Relaxed structures from a DFT study of interstitial O next to interstitial O in Ga2O3 (C2/m)

They can include metastable forms and reference structures, such as a clean host or a free molecule. Learned potentials proposed many of the starting structures, and made any amorphous part.

A periodic cell (Ga68O104, charge -2), relaxed in DD-r2SCAN (26.5% exact exchange):
172
Lattice="-3.3153 -4.5262 -11.2031 -1.3831 -12.0698 5.6015 -10.7797 6.0349 -5.6015" pbc="T T T"
Ga -13.432 -1.482 -15.129
Ga -13.343 1.572 -15.137
O -12.96 -4.499 -13.423
O -12.964 -1.497 -13.373
O -12.953 1.506 -13.356
Ga -10.079 -3.037 -12.853
Ga -10.087 -0.034 -12.819
O -9.086 -4.533 -12.554
O -9.084 -1.538 -12.561
Ga -13.286 -6.033 -12.329
Ga -13.297 -3.013 -12.237
Ga -13.299 0.018 -12.199
O -11.433 -5.991 -11.606
O -5.332 -4.531 -11.563
O -11.41 -3.011 -11.575
O -11.416 -0.042 -11.542
O -13.562 -7.459 -11.106
O -13.46 -4.484 -10.864
O -7.349 -6.01 -10.841
O -7.354 -3.005 -10.835
O -13.466 -1.515 -10.831
Ga -11.483 -10.627 -10.193
Ga -11.577 -4.545 -10.206
Ga -11.579 -1.514 -10.168
Ga -11.635 -7.607 -10.124
Ga -5.484 -6.019 -10.147
Ga -5.497 -3.012 -10.149
Ga -11.59 1.507 -10.076
O -9.671 -7.444 -9.985
O -9.681 -4.509 -9.853
O -3.591 -5.983 -9.811
O -9.675 -1.502 -9.842
O -9.678 1.49 -9.726
Ga -8.684 -6.013 -9.566
Ga -8.7 -3.012 -9.567
Ga -8.978 -9.083 -9.539
Ga -8.68 -0.004 -9.536
O -13.26 -8.361 -9.08
O -11.882 -12.09 -8.993
O -11.071 -9.2 -9.04
O -5.849 -7.525 -8.991
O -11.923 -6.033 -9.049
O -5.855 -4.52 -9.002
O -11.912 -3.029 -9.032
O -5.772 -1.49 -8.986
O -11.916 -0.028 -8.982
O -11.976 3.007 -8.892
O -8.244 -12.092 -7.787
O -8.325 -9.072 -7.818
O -8.241 -6.041 -7.802
O -8.248 -3.037 -7.813
O -8.223 0.006 -7.777
O -12.999 -8.235 -7.724
Ga -5.416 -10.557 -7.267
Ga -11.533 -6.099 -7.268
Ga -11.444 -3.044 -7.276
Ga -5.118 -1.478 -7.264
Ga -11.421 -9.079 -7.182
Ga -5.396 -7.549 -7.237
Ga -5.413 -4.549 -7.237
Ga -11.466 -0.027 -7.223
Ga -11.473 3.009 -7.168
O -4.418 -12.051 -7.077
O -4.421 -9.06 -6.962
O -4.415 -6.052 -6.95
O -10.506 -4.578 -6.993
O -10.458 -1.53 -6.981
O -10.467 -7.529 -6.885
O -10.492 1.49 -6.915
O -10.489 4.529 -6.922
O -10.485 -10.627 -6.839
O -4.426 -3.117 -6.819
Ga -8.599 -7.549 -6.654
Ga -8.613 -4.542 -6.657
Ga -2.462 -2.954 -6.679
Ga -8.523 -1.519 -6.666
Ga -8.574 -13.595 -6.632
Ga -8.596 -10.569 -6.643
Ga -8.609 1.511 -6.618
O -6.706 -13.574 -5.975
O -6.743 -10.54 -5.978
O -6.743 -7.556 -5.968
O -12.866 -6.039 -5.987
O -6.747 -4.551 -5.962
O -12.782 -3.035 -5.995
O -6.654 -1.515 -5.982
O -6.768 1.554 -5.93
O -12.698 -9.137 -5.698
O -8.751 -3.013 -5.299
O -8.736 -12.091 -5.224
O -8.773 -9.057 -5.227
O -8.765 -6.03 -5.241
O -2.663 -4.571 -5.197
O -2.663 -1.542 -5.215
O -8.752 -0.005 -5.249
O -8.779 3.034 -5.207
Ga -6.884 -12.062 -4.559
Ga -6.906 -9.036 -4.57
Ga -6.906 -6.016 -4.565
Ga -6.868 -3.002 -4.603
Ga -6.861 -0.029 -4.592
Ga -12.972 -7.6 -4.508
Ga -6.894 2.994 -4.538
O -4.994 -12.004 -4.363
O -5.013 -15.102 -4.318
O -11.072 -4.53 -4.28
O -11.068 -1.49 -4.287
O -5.012 -9.024 -4.243
O -11.074 -7.535 -4.168
O -5.011 -6.028 -4.249
O -4.998 -3.037 -4.185
O -11.103 1.53 -4.222
O -4.989 -0.047 -4.14
Ga -4.059 -13.552 -4.02
Ga -4.009 -10.527 -3.985
Ga -4.018 -7.524 -3.95
Ga -10.088 -3.009 -4.034
Ga -10.095 0.027 -3.979
Ga -10.094 -9.053 -3.927
Ga -10.083 -6.029 -3.948
Ga -4 -4.536 -3.937
Ga -3.986 -1.554 -3.918
O -7.236 -10.539 -3.415
O -7.256 -7.528 -3.418
O -7.256 -4.503 -3.438
O -7.237 -1.51 -3.429
O -7.223 1.479 -3.406
O -9.585 -3.007 -2.31
O -4.408 -13.431 -2.162
O -3.597 -10.541 -2.209
O -9.638 -9.044 -2.159
O -3.558 -7.514 -2.195
O -9.634 -6.022 -2.183
O -3.545 -4.525 -2.172
O -3.525 -1.532 -2.162
O -3.526 1.493 -2.183
Ga -6.778 -7.495 -1.66
Ga -6.795 -4.481 -1.682
Ga -6.781 -1.499 -1.664
Ga -6.855 -10.466 -1.642
O -5.792 -5.988 -1.461
O -5.8 -8.998 -1.371
O -11.87 -4.535 -1.432
O -5.783 -2.998 -1.416
O -5.926 -11.892 -1.119
Ga -3.887 -9.029 -1.063
Ga -9.972 -4.47 -1.092
Ga -3.996 -12.004 -1.009
Ga -9.979 -7.523 -1.008
Ga -3.92 -6.006 -1.009
Ga -3.913 -3.033 -0.997
Ga -3.875 -0.019 -1.036
O -8.104 -7.559 -0.37
O -2.029 -6.03 -0.352
O -8.119 -4.494 -0.385
O -2.03 -3.022 -0.301
O -4.013 -7.589 0.329
O -4.06 -10.546 0.371
O -10.078 -6.031 0.386
O -4.128 -4.52 0.381
Ga -2.185 -10.582 1.009
Ga -2.172 -7.546 1.017
O -6.238 -6.213 1.12
Ga -2.258 -4.516 1.065
O -6.364 -9.107 1.372
Ga -5.309 -7.639 1.643
Ga -5.386 -10.61 1.66
O -2.531 -12.083 2.184
O -2.526 -9.061 2.16
O -2.558 -6.041 2.177
Ga -2.081 -12.076 3.949
Ga -2.07 -9.052 3.928

A periodic cell (Ga68O104, charge +2), relaxed in r2SCAN:
172
Lattice="-3.3555 -4.5596 -11.2827 -1.3864 -12.1589 5.6413 -10.8701 6.0794 -5.6413" pbc="T T T"
Ga -13.521 1.513 -15.26
O -13.031 -4.564 -13.531
O -13.071 -1.489 -13.528
O -13.048 1.519 -13.489
Ga -10.125 -3.026 -13.025
Ga -10.175 -0.011 -12.953
O -9.16 -1.514 -12.69
O -9.207 -4.562 -12.633
Ga -13.408 -6.064 -12.367
Ga -13.426 -2.999 -12.435
Ga -13.418 0.007 -12.338
O -11.503 -2.962 -11.769
O -11.516 0.023 -11.656
O -5.401 -4.557 -11.611
O -11.521 -6.04 -11.549
O -13.601 -4.45 -11.053
O -13.534 -7.571 -10.871
O -7.465 -6.078 -10.906
O -7.456 -3.045 -10.921
O -13.569 -1.5 -10.947
Ga -11.584 -4.342 -10.478
Ga -11.627 -7.761 -10.312
Ga -11.661 -1.415 -10.276
Ga -11.679 -10.708 -10.229
Ga -5.572 -6.073 -10.215
Ga -5.559 -3.049 -10.222
Ga -11.683 1.553 -10.234
O -9.749 -1.49 -9.951
O -9.773 -7.628 -9.889
O -3.659 -6.071 -9.918
O -9.803 -4.564 -9.877
O -9.777 1.538 -9.914
Ga -8.759 -9.146 -9.609
Ga -8.798 -6.09 -9.607
Ga -8.788 -3.022 -9.619
Ga -8.774 0.024 -9.625
O -11.915 -2.943 -9.179
O -12.036 -12.204 -9.081
O -12.021 -9.2 -9.083
O -5.926 -7.596 -9.073
O -12.762 -5.549 -9.15
O -5.923 -4.555 -9.06
O -5.919 -1.528 -9.073
O -12.048 0.042 -9.081
O -12.045 3.04 -9.044
O -11.927 -6.578 -8.665
O -13.107 -4.728 -8.023
O -8.306 0.004 -7.856
O -8.277 -12.165 -7.834
O -8.269 -9.147 -7.845
O -8.338 -6.088 -7.838
O -8.329 -3.036 -7.847
Ga -11.565 -3.02 -7.36
Ga -5.443 -13.667 -7.293
Ga -5.475 -10.631 -7.344
Ga -11.587 -9.16 -7.301
Ga -5.446 -7.587 -7.308
Ga -5.441 -4.556 -7.295
Ga -5.458 -1.534 -7.303
Ga -11.569 0.013 -7.313
Ga -11.57 3.044 -7.272
O -4.453 -12.138 -7.007
O -10.565 -10.66 -7.022
O -4.472 -9.118 -7.03
O -4.453 -6.074 -7.01
O -10.571 -4.551 -7.017
O -4.45 -3.038 -6.999
O -10.584 -1.512 -7.023
O -10.575 1.524 -7.01
O -10.574 4.566 -7.014
O -10.509 -7.707 -6.922
Ga -11.398 -6.145 -6.84
Ga -8.655 -13.687 -6.685
Ga -8.661 -10.65 -6.678
Ga -8.609 -7.629 -6.691
Ga -8.643 -4.551 -6.686
Ga -2.541 -3.074 -6.674
Ga -8.672 -1.513 -6.695
Ga -8.667 1.522 -6.708
O -6.78 -13.693 -5.996
O -6.751 -10.642 -5.984
O -12.912 -9.107 -5.986
O -6.772 -7.59 -5.991
O -6.78 -4.564 -5.995
O -6.783 -1.524 -5.994
O -6.779 1.519 -6.014
O -12.944 -6.121 -5.863
O -8.827 -12.153 -5.288
O -8.819 -9.139 -5.273
O -8.848 -6.078 -5.285
O -2.706 -4.552 -5.282
O -8.835 -3.039 -5.279
O -8.833 -0.006 -5.305
O -8.833 3.038 -5.304
O -2.736 -1.554 -5.205
Ga -6.977 -12.18 -4.597
Ga -6.982 -9.11 -4.58
Ga -6.937 -6.079 -4.596
Ga -6.961 -3.045 -4.586
Ga -6.955 -0.018 -4.611
Ga -6.938 3.021 -4.621
Ga -13.093 -7.6 -4.489
O -5.026 -15.2 -4.255
O -5.054 -12.199 -4.282
Ga -4.205 -10.625 -4.332
O -5.067 -9.067 -4.254
O -11.163 -7.568 -4.25
O -11.154 -4.578 -4.267
O -11.16 -1.533 -4.27
O -5.041 -0.007 -4.273
O -11.166 1.518 -4.268
O -5.03 -6.08 -4.249
O -5.062 -3.055 -4.246
Ga -10.174 -9.102 -3.987
Ga -4.004 -7.578 -3.977
Ga -4.04 -4.557 -3.98
Ga -10.163 -3.049 -3.974
Ga -10.168 -0.004 -4.014
Ga -10.179 3.049 -4.018
Ga -4.03 -13.697 -3.938
Ga -10.124 -6.077 -3.925
Ga -4.096 -1.539 -3.921
O -7.292 1.509 -3.479
O -7.276 -10.649 -3.44
O -7.316 -7.592 -3.43
O -7.318 -4.572 -3.438
O -7.305 -1.523 -3.42
O -3.646 -10.76 -2.327
O -3.609 -13.671 -2.15
O -9.693 -9.114 -2.218
O -3.561 -7.621 -2.193
O -9.678 -6.08 -2.171
O -3.578 -4.543 -2.205
O -9.698 -3.039 -2.187
O -3.592 -1.521 -2.171
O -3.581 1.507 -2.203
Ga -6.848 -10.645 -1.667
Ga -6.818 -7.608 -1.67
Ga -6.806 -4.579 -1.687
Ga -6.839 -1.521 -1.649
O -5.845 -12.161 -1.383
O -5.803 -9.143 -1.414
O -5.818 -6.095 -1.377
O -11.956 -4.543 -1.361
O -5.86 -3.042 -1.349
Ga -3.91 -6.052 -1.059
Ga -10.053 -7.613 -1.043
Ga -10.061 -4.571 -1.033
Ga -3.937 -3.036 -1.024
Ga -3.93 0 -1.021
Ga -4.023 -12.29 -0.872
Ga -3.974 -9.013 -0.911
O -2.06 -9.151 -0.402
O -8.147 -7.62 -0.361
O -2.036 -6.086 -0.367
O -8.154 -4.589 -0.384
O -2.043 -3.036 -0.343
O -4.108 -10.649 0.322
O -4.091 -7.584 0.391
O -10.212 -6.087 0.362
O -4.09 -4.56 0.353
Ga -2.18 -7.587 1.042
Ga -2.201 -4.545 1.042
Ga -2.208 -10.645 1.11
O -6.402 -9.126 1.347
O -6.412 -6.093 1.373
Ga -5.44 -10.651 1.673
Ga -5.435 -7.605 1.7
O -2.547 -9.11 2.203
O -2.563 -6.077 2.178
O -2.596 -12.14 2.273
Ga -2.087 -12.149 4.032

A periodic cell (Ga68O104), relaxed in r2SCAN:
172
Lattice="-3.3555 -4.5596 -11.2827 -1.3864 -12.1589 5.6413 -10.8701 6.0794 -5.6413" pbc="T T T"
Ga -13.488 1.54 -15.234
O -13.029 -4.548 -13.575
O -13.057 -1.512 -13.502
O -13.074 1.524 -13.445
Ga -10.143 -3.026 -12.978
Ga -10.18 0.013 -12.951
O -9.143 -4.542 -12.697
O -9.166 -1.499 -12.671
Ga -13.331 -6.08 -12.444
Ga -13.373 -3.05 -12.388
Ga -13.421 -0.031 -12.321
O -11.461 -6.077 -11.755
O -11.485 -3.017 -11.707
O -5.358 -4.536 -11.593
O -11.521 0.008 -11.645
O -13.491 -7.59 -11.075
O -13.49 -4.564 -11.075
O -7.42 -6.069 -10.888
O -7.403 -3.004 -10.889
O -13.562 -1.529 -10.927
Ga -11.666 -10.664 -10.266
Ga -11.594 -7.626 -10.337
Ga -11.588 -4.544 -10.342
Ga -11.645 -1.499 -10.274
Ga -5.543 -6.065 -10.201
Ga -5.511 -3.018 -10.205
Ga -11.675 1.512 -10.215
O -9.696 -7.634 -10
O -9.691 -4.537 -10.006
O -3.635 -6.048 -9.884
O -9.733 -1.489 -9.948
O -9.771 1.521 -9.907
Ga -8.77 -9.153 -9.612
Ga -8.801 -6.086 -9.616
Ga -8.769 -3.015 -9.62
Ga -8.76 0.018 -9.619
O -11.91 -9.153 -9.157
O -11.754 -6.084 -9.243
O -11.882 -3.014 -9.172
O -12.058 -12.161 -9.077
O -5.903 -7.593 -9.058
O -5.887 -4.538 -9.059
O -5.872 -1.498 -9.06
O -12.033 -0.009 -9.081
O -12.023 3.017 -9.054
O -13.617 -7.474 -8.327
O -13.614 -4.595 -8.331
O -8.3 -12.146 -7.811
O -8.341 -9.114 -7.833
O -8.352 -6.092 -7.844
O -8.344 -3.064 -7.846
O -8.317 -0.012 -7.847
Ga -11.782 -6.093 -7.404
Ga -11.657 -3.085 -7.354
Ga -5.416 -13.666 -7.294
Ga -5.428 -10.641 -7.303
Ga -11.64 -9.099 -7.341
Ga -5.449 -7.613 -7.283
Ga -5.485 -4.587 -7.279
Ga -5.472 -1.537 -7.279
Ga -11.577 -0.03 -7.307
Ga -11.569 3.023 -7.283
O -4.415 -12.149 -7.017
O -10.605 -10.612 -7.012
O -4.435 -9.123 -7.01
O -10.675 -7.57 -7.027
O -4.461 -6.09 -6.996
O -10.683 -4.61 -7.034
O -10.621 -1.568 -7.025
O -10.585 1.495 -7.013
O -10.582 4.547 -6.996
O -4.517 -3.072 -6.928
Ga -8.685 -10.622 -6.668
Ga -8.753 -7.596 -6.69
Ga -8.765 -4.586 -6.704
Ga -8.708 -1.544 -6.708
Ga -8.68 1.513 -6.697
Ga -8.646 -13.657 -6.633
Ga -2.627 -3.148 -6.536
O -6.731 -13.65 -5.966
O -6.754 -10.627 -5.985
O -12.963 -9.117 -5.991
O -6.793 -7.613 -5.993
O -13.019 -6.087 -5.963
O -6.827 -4.593 -5.999
O -6.826 -1.549 -6.001
O -6.813 1.531 -5.991
O -8.803 -12.135 -5.268
O -8.842 -9.118 -5.28
O -8.87 -6.101 -5.292
O -8.873 -3.07 -5.319
O -8.854 -0.011 -5.317
O -8.85 3.044 -5.288
O -2.728 -4.598 -5.229
O -2.768 -1.553 -5.091
Ga -6.899 -12.142 -4.579
Ga -6.925 -9.116 -4.602
Ga -6.963 -6.096 -4.617
Ga -6.984 -3.065 -4.623
Ga -6.975 -0.011 -4.616
Ga -6.973 3.037 -4.592
Ga -13.087 -7.609 -4.547
O -11.183 -7.614 -4.264
O -11.194 -4.569 -4.278
O -11.178 -1.513 -4.292
O -11.17 1.538 -4.276
O -4.973 -15.153 -4.216
O -4.968 -12.143 -4.232
O -4.991 -9.142 -4.232
O -5.041 -6.107 -4.248
O -5.077 -3.067 -4.225
O -5.082 -0.014 -4.19
Ga -3.937 -13.65 -4.146
Ga -3.94 -10.635 -4.149
Ga -10.174 -9.116 -3.976
Ga -4.011 -7.607 -3.961
Ga -10.205 -6.088 -3.997
Ga -10.206 -3.047 -4.036
Ga -10.188 0.009 -4.033
Ga -10.179 3.057 -3.987
Ga -4.078 -4.579 -3.937
Ga -4.13 -1.546 -3.846
O -7.313 -4.581 -3.456
O -7.311 -1.536 -3.47
O -7.27 -10.63 -3.428
O -7.296 -7.608 -3.441
O -7.312 1.514 -3.448
O -9.683 -3.055 -2.295
O -9.707 -9.123 -2.204
O -3.577 -7.609 -2.173
O -9.719 -6.098 -2.227
O -3.547 -4.549 -2.188
O -3.544 -1.509 -2.129
O -3.543 1.536 -2.125
O -3.978 -13.666 -1.907
O -3.978 -10.663 -1.908
Ga -6.853 -7.564 -1.668
Ga -6.792 -4.545 -1.704
Ga -6.765 -1.507 -1.727
Ga -6.858 -10.612 -1.647
O -5.817 -6.07 -1.389
O -11.947 -4.55 -1.357
O -5.789 -3.034 -1.422
O -5.9 -9.08 -1.295
O -5.966 -12.153 -1.217
Ga -10.018 -4.557 -1.107
Ga -10.068 -7.599 -1.043
Ga -3.913 -6.056 -1.042
Ga -3.906 -3.034 -0.997
Ga -3.902 0.015 -0.97
Ga -4.012 -9.019 -0.904
Ga -4.121 -12.166 -0.67
O -2.098 -9.136 -0.354
O -8.182 -7.59 -0.361
O -2.038 -6.09 -0.352
O -8.132 -4.576 -0.424
O -2.021 -3.038 -0.329
O -4.107 -7.579 0.41
O -10.214 -6.067 0.354
O -4.072 -4.569 0.367
O -4.157 -10.623 0.551
Ga -2.225 -10.639 1.089
Ga -2.202 -7.59 1.058
Ga -2.2 -4.55 1.061
O -6.457 -9.119 1.427
O -6.397 -6.109 1.354
Ga -5.444 -7.618 1.716
Ga -5.516 -10.644 1.8
O -2.53 -12.162 2.25
O -2.538 -9.098 2.225
O -2.554 -6.07 2.214
Ga -2.069 -12.155 4.016

A periodic cell (Ga68O104, charge -2), relaxed in r2SCAN:
172
Lattice="-3.3555 -4.5596 -11.2827 -1.3864 -12.1589 5.6413 -10.8701 6.0794 -5.6413" pbc="T T T"
Ga -13.556 -1.494 -15.235
Ga -13.465 1.583 -15.243
O -13.067 -4.533 -13.518
O -13.072 -1.51 -13.468
O -13.062 1.513 -13.45
Ga -10.173 -3.06 -12.947
Ga -10.183 -0.035 -12.913
O -9.171 -1.549 -12.653
O -9.173 -4.567 -12.642
Ga -13.404 -6.078 -12.419
Ga -13.416 -3.036 -12.325
Ga -13.418 0.015 -12.288
O -11.536 -6.04 -11.684
O -11.513 -3.034 -11.654
O -5.387 -4.564 -11.642
O -11.519 -0.04 -11.621
O -13.685 -7.516 -11.19
O -7.419 -6.055 -10.92
O -13.578 -4.52 -10.944
O -7.425 -3.027 -10.915
O -13.584 -1.526 -10.91
Ga -11.679 -4.575 -10.276
Ga -11.732 -7.657 -10.2
Ga -5.539 -6.064 -10.218
Ga -5.552 -3.035 -10.22
Ga -11.681 -1.524 -10.239
O -9.753 -7.495 -10.058
Ga -11.693 1.519 -10.145
O -3.631 -6.027 -9.878
O -9.768 -4.541 -9.92
O -9.763 -1.511 -9.91
O -9.766 1.501 -9.792
Ga -9.064 -9.15 -9.602
Ga -8.761 -6.054 -9.631
Ga -8.78 -3.033 -9.633
Ga -8.759 -0.003 -9.601
O -13.373 -8.427 -9.156
O -11.995 -12.178 -9.058
O -11.16 -9.264 -9.107
O -5.916 -7.581 -9.055
O -12.035 -6.073 -9.114
O -5.923 -4.554 -9.067
O -12.025 -3.05 -9.096
O -5.839 -1.501 -9.049
O -12.03 -0.027 -9.047
O -12.09 3.029 -8.955
O -8.389 -9.139 -7.874
O -8.304 -6.085 -7.856
O -8.311 -3.058 -7.868
O -8.308 -12.182 -7.842
O -13.111 -8.291 -7.767
O -8.287 0.007 -7.832
Ga -5.468 -10.636 -7.322
Ga -5.447 -7.607 -7.291
Ga -11.632 -6.143 -7.322
Ga -5.466 -4.585 -7.292
Ga -11.541 -3.066 -7.329
Ga -5.163 -1.489 -7.321
Ga -11.563 -0.027 -7.276
Ga -11.518 -9.148 -7.235
Ga -11.571 3.031 -7.221
O -4.461 -12.14 -7.131
O -4.464 -9.128 -7.013
O -4.459 -6.098 -7.003
O -10.596 -4.612 -7.045
O -10.547 -1.54 -7.034
O -10.583 1.501 -6.966
O -10.579 4.563 -6.973
O -10.575 -10.707 -6.889
O -10.557 -7.584 -6.937
O -4.474 -3.144 -6.865
Ga -8.648 -13.696 -6.68
Ga -8.67 -10.647 -6.691
Ga -8.675 -7.604 -6.703
Ga -8.688 -4.575 -6.705
Ga -2.495 -2.983 -6.724
Ga -8.596 -1.529 -6.714
Ga -8.685 1.523 -6.665
O -6.765 -13.674 -6.014
O -6.802 -10.618 -6.018
O -6.802 -7.612 -6.008
O -12.971 -6.085 -6.026
O -6.808 -4.585 -6.003
O -12.887 -3.057 -6.036
O -6.712 -1.526 -6.022
O -6.828 1.566 -5.97
O -12.799 -9.203 -5.733
O -8.811 -12.18 -5.264
O -8.849 -9.124 -5.268
O -8.84 -6.075 -5.281
O -8.827 -3.035 -5.34
O -2.691 -1.551 -5.253
O -8.827 -0.005 -5.289
O -2.691 -4.599 -5.239
O -8.855 3.057 -5.246
Ga -6.943 -12.151 -4.59
Ga -6.965 -9.102 -4.602
Ga -6.966 -6.061 -4.597
Ga -6.926 -3.023 -4.636
Ga -6.919 -0.029 -4.624
Ga -6.954 3.016 -4.568
Ga -13.078 -7.655 -4.538
O -5.039 -12.091 -4.393
O -5.057 -15.214 -4.345
O -5.056 -9.09 -4.27
O -5.054 -6.072 -4.281
O -11.163 -4.563 -4.309
O -11.159 -1.501 -4.316
O -11.165 -7.59 -4.195
O -5.042 -3.059 -4.21
O -5.034 -0.047 -4.161
O -11.195 1.54 -4.248
Ga -10.17 -3.031 -4.061
Ga -4.095 -13.65 -4.047
Ga -4.044 -10.605 -4.01
Ga -10.177 -9.119 -3.953
Ga -4.054 -7.579 -3.976
Ga -10.166 -6.073 -3.975
Ga -4.036 -4.57 -3.963
Ga -10.178 0.027 -4.006
Ga -4.022 -1.565 -3.942
O -7.325 -4.536 -3.465
O -7.306 -1.521 -3.453
O -7.306 -10.616 -3.44
O -7.325 -7.583 -3.443
O -7.292 1.49 -3.43
O -9.651 -3.029 -2.327
O -4.454 -13.534 -2.175
O -3.618 -10.62 -2.224
O -9.707 -9.11 -2.174
O -3.579 -7.569 -2.21
O -9.701 -6.067 -2.199
O -3.565 -4.559 -2.188
O -3.546 -1.544 -2.176
O -3.546 1.504 -2.197
Ga -6.91 -10.542 -1.656
Ga -6.832 -7.55 -1.674
Ga -6.85 -4.514 -1.698
Ga -6.836 -1.51 -1.677
O -5.838 -6.032 -1.48
O -5.846 -9.063 -1.382
O -11.963 -4.569 -1.445
O -5.829 -3.021 -1.43
O -5.977 -11.978 -1.122
Ga -3.918 -9.096 -1.072
Ga -10.05 -4.504 -1.103
Ga -4.03 -12.093 -1.015
Ga -10.058 -7.579 -1.016
Ga -3.952 -6.05 -1.017
Ga -3.945 -3.056 -1.005
Ga -3.906 -0.019 -1.044
O -8.167 -7.615 -0.371
O -2.044 -6.075 -0.352
O -8.181 -4.528 -0.388
O -2.045 -3.044 -0.3
O -4.043 -7.645 0.33
O -4.091 -10.624 0.372
O -10.157 -6.074 0.385
O -4.16 -4.554 0.381
Ga -2.2 -10.66 1.017
Ga -2.187 -7.602 1.025
Ga -8.228 -6.145 1.016
O -6.281 -6.261 1.123
Ga -2.275 -4.55 1.074
O -6.412 -9.175 1.383
Ga -5.426 -10.688 1.675
Ga -5.348 -7.697 1.657
O -2.556 -12.172 2.2
O -2.551 -9.128 2.175
O -2.585 -6.087 2.192
Ga -2.092 -12.165 3.976
Ga -2.081 -9.119 3.954
